Relaxed structures: amorphous Ba36Zr33Hf31 oxynitride with 30% N

A learned potential made each cell by melting and quenching, and DFT then relaxed it at 0 K.

A cell of the glass, with its volume free (Ba15Hf13N18O42Zr14), relaxed in r2SCAN+rVV10:
102
Lattice="11.8051 0 0 0 11.8051 0 0 0 11.8051" pbc="T T T"
Hf 4.506 10.618 0.045
O 4.604 8.459 0.102
Zr 2.95 7.225 0.166
Zr 1.519 10.049 0.382
N 7.454 1.426 0.452
Zr 7.575 10.763 0.495
O 0.223 11.644 0.467
N 10.434 2.375 0.617
N 1.158 8.048 0.592
O 3.71 0.824 0.838
Hf 5.188 4.892 0.889
Ba 1.733 2.563 0.966
O 9.253 5.002 1.227
N 7.972 8.732 1.176
N 6.477 6.381 1.284
Hf 8.603 3.072 1.429
Zr 5.458 1.736 1.469
Ba 11.752 5.872 1.47
N 3.502 6.028 1.638
N 5.873 11.152 1.581
O 9.334 11.181 1.64
N 3.046 10.04 1.726
O 6.634 3.601 1.795
Zr 8.41 6.682 1.993
O 4.172 3.553 2.25
O 1.338 4.059 2.916
N 10.149 7.509 2.936
Ba 5.324 8.231 2.916
Hf 9.539 9.408 2.943
Hf 3.455 11.666 2.873
O 1.839 0.946 2.981
Ba 11.07 0.93 3.155
O 9.013 2.679 3.31
O 4.927 1.237 3.405
Hf 3.071 4.918 3.362
O 7.661 6.537 3.832
Ba 1.33 8.763 3.812
O 11.04 10.304 4.064
Ba 7.059 11.784 4.134
Ba 6.401 4.433 4.226
O 2 6.363 4.428
O 4.625 6.307 4.545
N 8.604 9.287 4.747
O 3.1 10.89 4.743
O 9.363 0.507 5.08
Ba 0.117 4.693 5.114
O 5.704 9.723 5.055
Zr 9.212 6.913 5.156
Ba 2.246 1.745 5.347
O 3.39 4.117 5.324
O 7.134 2.334 5.514
Zr 9.095 2.577 5.512
O 9.167 4.719 5.523
O 11.217 6.98 5.623
O 11.35 2.342 5.708
Hf 10.009 10.578 5.956
Hf 3.349 6.204 6.067
Hf 4.184 9.992 6.308
Zr 7.253 9.018 6.463
N 2.656 8.348 6.643
Ba 5.197 2.277 6.899
N 8.326 7.35 6.917
O 11.364 9.273 6.942
Hf 0.649 7.577 7.033
O 1.567 5.665 7.16
O 9.224 2.268 7.539
N 8.216 10.54 7.5
N 10.771 11.802 7.479
N 4.407 11.649 7.568
Hf 11.399 1.982 7.719
N 5.592 9.213 7.735
O 1.487 1.411 7.751
O 4.435 5.826 7.8
Ba 1.186 10.748 8.221
Ba 7.971 5.117 8.27
Hf 9.09 0.387 8.579
O 11.284 3.924 8.582
O 7.111 1.047 8.745
Zr 6.042 10.988 8.745
O 0.137 7.085 8.896
O 5.806 3.554 8.951
Ba 3.831 8.198 9.127
O 2.62 3.744 9.248
Zr 1.031 5.18 9.228
Ba 9.581 8.563 9.228
Hf 4.294 4.786 9.468
Ba 3.097 1.256 9.798
N 10.678 1.437 9.819
O 7.855 7.025 10.135
O 2.624 6.123 10.233
Zr 6.707 2.2 10.422
O 5.332 0.35 10.472
Zr 10.408 3.339 10.539
O 8.366 3.488 10.488
O 8.948 11.129 10.463
N 2.749 10.377 10.621
O 6.338 9.836 10.734
O 5.146 5.972 10.862
O 0.218 4.561 11.031
O 5.053 3.127 11.442
Zr 6.593 7.683 11.473
Zr 10.278 0.482 11.661

A cell of the glass, with its volume free (Ba15Hf13N18O42Zr14), relaxed in r2SCAN+rVV10:
102
Lattice="11.9662 0 0 0 11.9662 0 0 0 11.9662" pbc="T T T"
N 3.74 11.551 0.033
O 11.434 2.013 0.165
Hf 5.951 5.678 0.163
O 10.558 7.441 0.383
Ba 6.018 8.998 0.421
Zr 11.666 4.038 0.517
Hf 7.959 3.228 0.701
N 7.52 6.886 0.792
Hf 2.695 9.942 0.803
Hf 0.525 7.645 1.024
N 9.575 4.551 1.227
N 0.955 5.655 1.311
N 6.287 4.008 1.417
Ba 10.28 0.086 1.519
Ba 4.886 1.736 1.473
O 2.561 7.974 1.656
Hf 2.976 5.467 1.757
O 4.924 6.684 1.941
O 2.967 3.533 2.082
N 8.791 2.107 2.396
O 7.458 10.122 2.363
N 1.514 10.743 2.368
N 4.335 10.035 2.529
O 11.673 3.425 2.589
Ba 9.144 8.16 2.675
O 11.812 8.179 2.766
Hf 9.841 3.805 3.127
Zr 3.996 7.985 3.313
O 6.288 0.574 3.65
Ba 6.514 5.42 3.574
Hf 6.025 10.412 3.604
O 3.583 0.942 3.727
O 10.285 10.468 3.678
O 3.073 6.179 3.773
Hf 2.856 11.022 3.827
O 9.47 5.792 3.931
Zr 0.121 9.872 3.936
Ba 1.544 2.47 3.992
Zr 8.11 1.423 4.194
Ba 0.474 6.099 4.219
N 5.719 8.495 4.483
N 8.584 3.251 4.943
O 3.074 9.181 4.972
O 1.2 11.406 4.96
O 5.515 3.304 5.068
Hf 4.916 1.38 5.178
O 9.569 0.684 5.398
O 11.821 8.611 5.467
N 11.099 3.96 5.612
O 5.098 11.21 5.635
O 1.825 4.404 5.765
Hf 9.341 5.219 5.828
O 6.836 1.302 6.196
O 7.311 5.432 6.207
Zr 4.82 9.139 6.305
Hf 10.126 2.396 6.39
Ba 9.722 10.174 6.447
Ba 4.069 5.129 6.496
O 3.542 1.587 6.589
Zr 7.042 3.433 6.683
O 9.889 6.541 7.189
O 6.72 9.674 7.153
Zr 0.839 3.732 7.288
O 4.81 7.442 7.421
O 11.784 1.929 7.523
Ba 1.496 11.389 7.476
Zr 6.546 11.694 7.477
N 9.064 3.621 7.74
Ba 0.559 7.704 7.65
N 5.698 3.474 8.113
O 11.439 9.878 8.225
Ba 7.281 7.225 8.262
O 3.769 9.729 8.255
O 2.594 3.641 8.367
O 0.034 5.179 8.358
O 8.33 11.883 8.426
Hf 3.909 1.968 8.6
Zr 10.063 5.179 8.899
N 5.578 0.62 9.009
O 2.688 6.439 9.188
N 2.75 0.538 9.408
Zr 4.032 7.871 9.404
O 9.387 6.847 9.826
Ba 10.346 1.732 9.909
Hf 6.269 3.135 10.057
Zr 4.171 11.113 10.072
Zr 2.875 4.612 10.284
O 5.6 7.075 10.314
O 6.303 10.379 10.361
Zr 7.554 11.899 10.35
N 4.29 3.065 10.548
Ba 10.59 9.323 10.482
O 10.485 4.385 10.686
N 7.415 4.67 10.933
O 3.616 9.116 10.938
O 1.272 3.861 11.064
N 7.414 1.785 11.231
O 9.328 11.414 11.161
Ba 1.98 1.442 11.717
O 3.794 5.563 11.848
Zr 9.044 6.066 11.776
O 0.903 9.287 11.826

A cell of the glass, with its volume free (Ba15Hf13N18O42Zr14), relaxed in r2SCAN+rVV10:
102
Lattice="12.0343 0 0 0 12.0343 0 0 0 12.0343" pbc="T T T"
O 2.108 4.641 0.026
N 11.069 4.696 0.081
Hf 10.488 6.699 0.414
N 2.411 9.885 0.499
Hf 4.263 11.163 0.471
O 8.592 6.408 0.568
O 5.574 6.963 0.892
Hf 4.134 8.332 1.018
Zr 9.741 3.146 1.058
O 5.922 0.337 1.176
N 11.322 11.017 1.198
Zr 0.715 4.216 1.498
O 2.96 0.352 1.624
Hf 7.832 11.737 1.698
Hf 1.232 10.981 1.85
N 9.052 1.273 1.879
Zr 1.079 7.553 1.858
N 11.496 2.612 1.95
Ba 6.292 3.155 2.141
O 10.847 7.618 2.148
N 4.76 10.017 2.169
O 8.493 9.841 2.335
O 2.337 3.251 2.493
O 3.038 7.503 2.51
O 8.794 4.198 2.558
Zr 10.499 9.609 2.722
N 0.748 5.774 2.758
Ba 7.567 6.96 2.854
Hf 10.808 0.963 3.023
O 0.685 9.374 2.977
Zr 5.1 11.829 3.237
O 0.83 0.356 3.315
Hf 2.57 1.528 3.451
O 4.595 1.837 3.494
O 5.667 5.301 3.724
N 7.053 11.801 3.738
O 10.313 11.189 4.025
Ba 3.085 5.254 4.117
O 9.742 8.71 4.43
Hf 9.212 3.677 4.455
Zr 8.05 10.187 4.532
Ba 3.89 8.942 4.588
N 3.478 11.598 4.555
O 10.299 1.977 4.659
Ba 11.3 6.659 4.785
O 6.611 8.867 4.828
O 8.395 5.622 4.997
N 7.484 3.057 5.224
O 2.116 1.889 5.403
Zr 6.487 4.796 5.445
O 10.462 4.399 6.042
O 1.574 7.011 6.1
Hf 2.185 11.907 6.093
Ba 5.27 1.706 6.291
Ba 11.063 9.968 6.269
O 4.686 4.455 6.442
O 1.873 9.896 6.409
O 8.555 10.633 6.432
Ba 9.061 1.162 6.893
Ba 0.67 3.366 7.096
O 9.756 7.302 7.104
O 0.283 0.103 7.166
Zr 9.08 5.471 7.158
Ba 7.22 8.41 7.262
O 6.981 5.594 7.369
O 3.493 0.276 7.505
Hf 2.293 8.228 7.509
N 4.246 7.663 7.629
Zr 4.814 5.766 8.134
O 7.001 1.736 8.212
O 11.199 2.229 8.85
Zr 11.905 0.338 9.136
N 9.502 5.045 9.091
O 1.354 7.501 9.124
O 6.262 9.643 9.158
Ba 10.954 7.411 9.256
N 2.927 9.684 9.292
O 0.403 4.832 9.372
Hf 3.146 11.704 9.358
N 3.58 4.994 9.591
Hf 4.668 8.566 9.672
Ba 7.199 3.741 9.811
N 5.848 6.658 9.827
O 10.041 11.726 9.773
Ba 7.095 11.93 9.937
N 1.605 0.693 10.058
Zr 10.73 3.847 10.121
O 0.027 10.064 10.163
Zr 1.841 5.801 10.429
O 4.488 0.214 10.712
Hf 1.652 8.936 10.859
O 9.21 2.825 11.125
N 3.357 7.446 11.206
Zr 4.805 5.788 11.314
O 9.993 8.51 11.386
Zr 10.39 10.52 11.395
Ba 7.44 8.37 11.529
O 5.068 9.562 11.534
Ba 3.257 2.453 11.633
O 5.451 3.922 11.841
N 0.57 7.345 11.873
O 8.412 10.918 11.915

A cell of the glass, with its volume free (Ba15Hf13N18O42Zr14), relaxed in r2SCAN+rVV10:
102
Lattice="11.898 0 0 0 11.898 0 0 0 11.898" pbc="T T T"
N 2.163 8.268 0.062
N 0.212 10.614 0.151
N 5.997 0.812 0.312
Hf 0.88 6.472 0.271
O 4.928 6.756 0.293
N 10.661 1.051 0.4
Hf 7.021 6.909 0.367
O 9.075 7.152 0.41
Zr 11.404 3.097 0.541
Zr 6.885 10.92 0.64
N 11.259 5.148 0.871
O 7.141 8.828 1.049
O 2.93 0.078 1.114
Zr 0.806 0.532 1.177
O 8.608 2.749 1.636
Hf 3.583 7.289 1.648
Hf 1.257 9.424 1.583
O 4.985 3.871 1.989
O 2.166 6 1.969
Ba 9.671 9.028 2.078
Hf 9.602 1.187 2.174
O 6.95 6.157 2.231
O 0.159 7.945 2.169
O 8.402 11.461 2.198
Ba 2.458 3.489 2.313
O 5.476 10.871 2.437
N 11.698 2.089 2.51
O 3.092 9.038 2.535
Ba 9.208 4.992 2.785
Ba 6.213 1.687 2.88
N 1.145 11.124 2.968
Zr 3.556 11.172 2.977
Zr 5.621 5.018 3.456
O 4.411 6.697 3.452
Ba 6.234 8.646 3.645
N 3.793 1.022 4.059
O 9.549 1.414 4.196
O 8.777 8.498 4.319
Ba 1.429 7.059 4.399
O 7.303 4.567 4.477
Zr 11.291 2.315 4.574
O 11.315 4.348 4.6
O 4.587 3.82 4.862
Hf 1.282 11.294 5.043
N 3.263 10.448 5.099
Ba 8.591 11.105 5.146
O 6.622 0.871 5.348
N 1.088 1.465 5.509
Hf 3.126 2.395 5.453
O 6.284 10.126 5.734
O 2.159 4.313 5.796
O 1 9.275 5.786
Zr 4.943 11.738 5.815
Ba 9.111 6.625 5.925
O 11.109 11.342 6.248
Ba 6.684 3.045 6.506
Hf 0.341 4.416 6.495
O 11.829 6.361 6.5
N 10.893 2.751 6.845
N 4.083 1.502 6.917
Hf 2.832 9.55 6.974
Ba 4.176 5.414 7.232
O 1.589 11.306 7.334
O 7.035 6.487 7.359
O 3.963 7.983 7.359
Zr 11.628 9.675 7.433
Hf 11.813 0.974 7.56
O 4.309 10.807 7.665
O 10.208 8.325 7.767
Ba 6.327 8.925 7.779
O 1.258 8.598 8.449
Hf 3.088 0.52 8.521
O 8.137 3.572 8.583
N 0.206 4.601 8.61
O 1.383 1.709 8.727
Zr 10.122 3.519 8.692
Zr 11.473 6.628 8.653
O 3.124 3.952 8.981
N 9.627 5.774 9.025
O 10.389 1.369 9.143
O 5.706 4.67 9.124
Hf 7.41 5.604 9.124
N 11.457 10.658 9.221
Zr 1.538 3.597 9.876
O 4.128 1.393 9.99
N 2.764 10.824 10.019
O 6.926 7.405 10.135
Ba 4.182 8.237 10.203
Ba 9.161 8.754 10.151
Hf 1.155 9.72 10.339
N 11.486 7.149 10.655
Zr 10.473 11.817 10.652
O 10.222 3.557 10.776
Ba 7.782 2.361 11.025
O 8.615 11.131 11.084
Ba 4.579 3.977 11.159
O 2.023 5.184 11.181
Zr 9.938 5.666 11.223
O 5.431 10.237 11.205
O 7.761 5.118 11.27
Zr 4.231 11.878 11.391
N 1.315 2.423 11.885

A cell of the glass, with its volume free (Ba15Hf13N18O42Zr14), relaxed in r2SCAN+rVV10:
102
Lattice="11.8111 0 0 0 11.8111 0 0 0 11.8111" pbc="T T T"
Hf 4.909 0.506 0.069
O 10.992 4.531 0.059
O 0.128 9.353 0.243
Ba 9.106 1.433 0.415
Ba 1.043 6.932 0.545
Zr 5.014 5.858 0.554
N 5.959 7.788 0.585
O 1.577 2.736 0.692
O 8.314 10.304 0.738
O 4.488 2.477 0.829
Zr 4.319 9.068 0.836
Ba 8.918 5.988 0.868
O 7.887 3.594 1.534
O 4.425 11.011 1.614
Zr 11.75 3.753 1.731
O 10.537 11.624 1.892
Hf 6.223 2.599 2.082
Hf 11.483 9.78 2.065
N 6.934 0.703 2.244
Zr 2.896 3.168 2.211
N 3.337 7.868 2.195
N 1.667 4.973 2.256
N 4.711 4.904 2.49
O 9.711 9.06 2.691
Zr 8.534 10.778 2.714
N 10.328 2.493 2.801
O 10.613 5.142 2.806
O 0.583 8.231 3.01
O 1.039 10.992 2.988
O 1.209 2.157 3.09
O 4.52 2.049 3.329
Hf 11.373 0.875 3.445
Hf 8.884 4.025 3.356
Zr 3.014 5.972 3.379
O 8.185 5.975 3.504
Ba 6.169 7.532 3.538
Hf 5.574 11.395 3.476
N 6.969 10.017 3.702
Zr 2.341 9.051 3.869
O 6.886 3.276 3.963
O 3.868 10.317 4.148
Ba 10.373 7.25 4.304
O 2.947 4.036 4.362
Hf 4.994 3.826 4.548
O 9.833 11.513 4.47
Ba 2.683 0.756 4.591
N 2.84 7.4 5.043
O 9.237 3.844 5.273
O 5.836 0.206 5.434
Ba 0.057 3.859 5.361
O 0.218 0.916 5.476
O 1.146 9.898 5.589
Ba 8.33 1.686 5.944
N 5.018 5.349 5.907
O 4.62 2.596 6.132
O 6.04 7.925 6.068
Hf 10.964 10.861 6.196
Ba 7.93 5.764 6.327
O 10.231 9.043 6.357
Ba 7.507 9.847 6.493
Hf 4.242 7.251 6.587
O 10.806 5.729 6.781
Ba 0.654 7.389 7.031
Hf 4.99 0.846 7.078
N 2.976 0.38 7.272
Hf 3.883 4.224 7.321
Zr 2.084 10.39 7.317
O 2.066 3.281 7.372
O 9.463 11.638 7.392
O 10.954 2.326 7.459
Zr 1.079 1.528 7.64
N 3.2 6.02 7.984
N 3.22 8.806 8.05
N 0.326 11.184 7.984
O 6.535 1.659 8.097
O 5.774 11.033 8.157
N 7.825 4.903 8.752
Hf 10.328 0.916 8.916
O 4.906 3.556 8.863
Ba 10.573 4.414 9.053
N 5.805 7.974 9.233
Zr 4.754 9.626 9.316
Zr 7.138 0.195 9.525
O 0.549 1.825 9.537
N 8.669 1.91 9.548
Zr 6.861 3.301 9.578
O 0.949 7.201 9.644
Hf 2.893 7.202 9.574
O 8.176 10.297 9.628
Ba 10.632 9.303 9.803
Zr 7.009 6.414 9.851
Ba 2.779 3.24 10.379
O 8.512 7.556 10.649
O 10.601 11.709 10.573
O 3.434 0.614 10.679
O 3.371 8.888 10.886
N 5.78 10.622 10.944
O 6.452 1.53 10.979
N 6.344 4.938 11.137
O 3.361 5.968 11.19
Zr 7.336 9.254 11.256
Ba 1.087 0.144 11.566

A cell of the glass, with its volume free (Ba16Hf13N18O41Zr13), relaxed in r2SCAN+rVV10:
101
Lattice="11.9432 0 0 0 11.9432 0 0 0 11.9432" pbc="T T T"
Ba 7.097 5.283 0.056
O 11.765 4.808 0.311
Ba 9.523 0.535 0.365
Ba 4.063 8.569 0.415
N 9.582 6.418 0.614
O 0.059 0.636 1.081
O 2.644 3.86 1.057
Zr 1.821 5.693 1.071
O 2.824 1.198 1.302
O 6.305 2.954 1.394
O 9.543 3.232 1.508
Hf 1.7 11.477 1.487
O 9.219 10.354 1.625
O 6.293 9.952 1.683
Ba 5.258 0.358 1.976
Zr 10.529 5.129 2.027
Ba 10.988 8.525 2.029
N 3.144 6.76 2.343
O 0.391 6.184 2.423
Hf 7.913 2.892 2.56
O 8.007 0.838 2.69
O 7.682 5.071 2.725
O 0.449 10.418 2.69
Zr 2.521 2.631 2.851
Zr 7.757 10.387 3
O 2.986 10.801 3.037
Ba 10.951 0.652 3.533
O 10.032 6.78 3.572
O 4.221 2.131 3.659
O 7.696 8.444 3.663
Ba 5.008 4.611 3.781
O 10.749 4.161 3.936
N 2.006 4.369 3.944
O 1.2 1.775 4.048
Zr 2.046 6.443 3.997
Ba 4.843 8.759 4.031
Hf 8.057 6.503 4.057
Hf 1.494 9.929 4.393
O 0.675 8.032 4.536
O 6.316 11.041 4.464
O 8.014 3.07 4.603
O 9.284 10.606 4.555
O 6.256 6.598 4.998
Zr 0.613 3.477 5.23
O 3.561 6.605 5.289
Zr 10.886 6.783 5.54
N 0.355 11.065 5.509
Ba 4.058 0.354 5.594
Ba 8.085 0.711 5.646
Hf 9.558 3.887 5.681
O 3.051 9.871 5.692
O 10.796 2.256 5.802
N 8.909 5.941 5.886
Hf 10.577 10.17 5.986
Ba 7.535 8.987 6.379
N 5.018 4.116 6.511
N 11.507 5.007 6.485
Hf 5.093 6.417 6.689
N 10.361 8.289 6.708
N 1.69 3.212 7.047
N 5.013 8.425 7.134
O 6.055 1.096 7.212
N 9.825 11.319 7.428
Zr 6.335 3.084 7.54
N 8.417 3.638 7.505
Ba 0.406 0.763 7.709
Hf 3.122 9.253 7.663
O 1.723 7.799 7.894
Zr 3.419 3.884 7.956
O 3.775 5.882 8.209
Zr 8.544 5.868 8.175
N 6.707 6.514 8.202
Zr 0.341 4.358 8.336
O 4.179 11.166 8.253
O 1.677 10.506 8.672
Hf 5.89 0.016 9.038
O 4.974 2.956 9.017
N 6.964 10.173 9.045
Ba 11.501 8.774 9.06
Hf 8.79 11.213 9.122
Hf 9.161 2.824 9.212
N 11.182 2.89 9.195
Zr 5.715 8.263 9.189
O 0.152 6.112 9.548
Zr 2.369 6.721 9.459
N 7.932 1.086 9.564
O 2.188 4.455 9.55
O 9.493 7.107 9.577
N 3.716 8.511 9.645
O 2.266 1.161 9.928
Hf 2.932 11.311 10.017
N 8.819 4.562 10.148
O 9.89 10.514 10.557
O 4.842 0.076 10.736
Hf 10.383 5.711 10.825
O 6.104 7.551 11.083
Ba 4.278 2.588 11.41
Ba 0.721 2.515 11.453
O 2.151 6.896 11.483
Ba 8.219 8.788 11.709
O 2.288 10.53 11.806
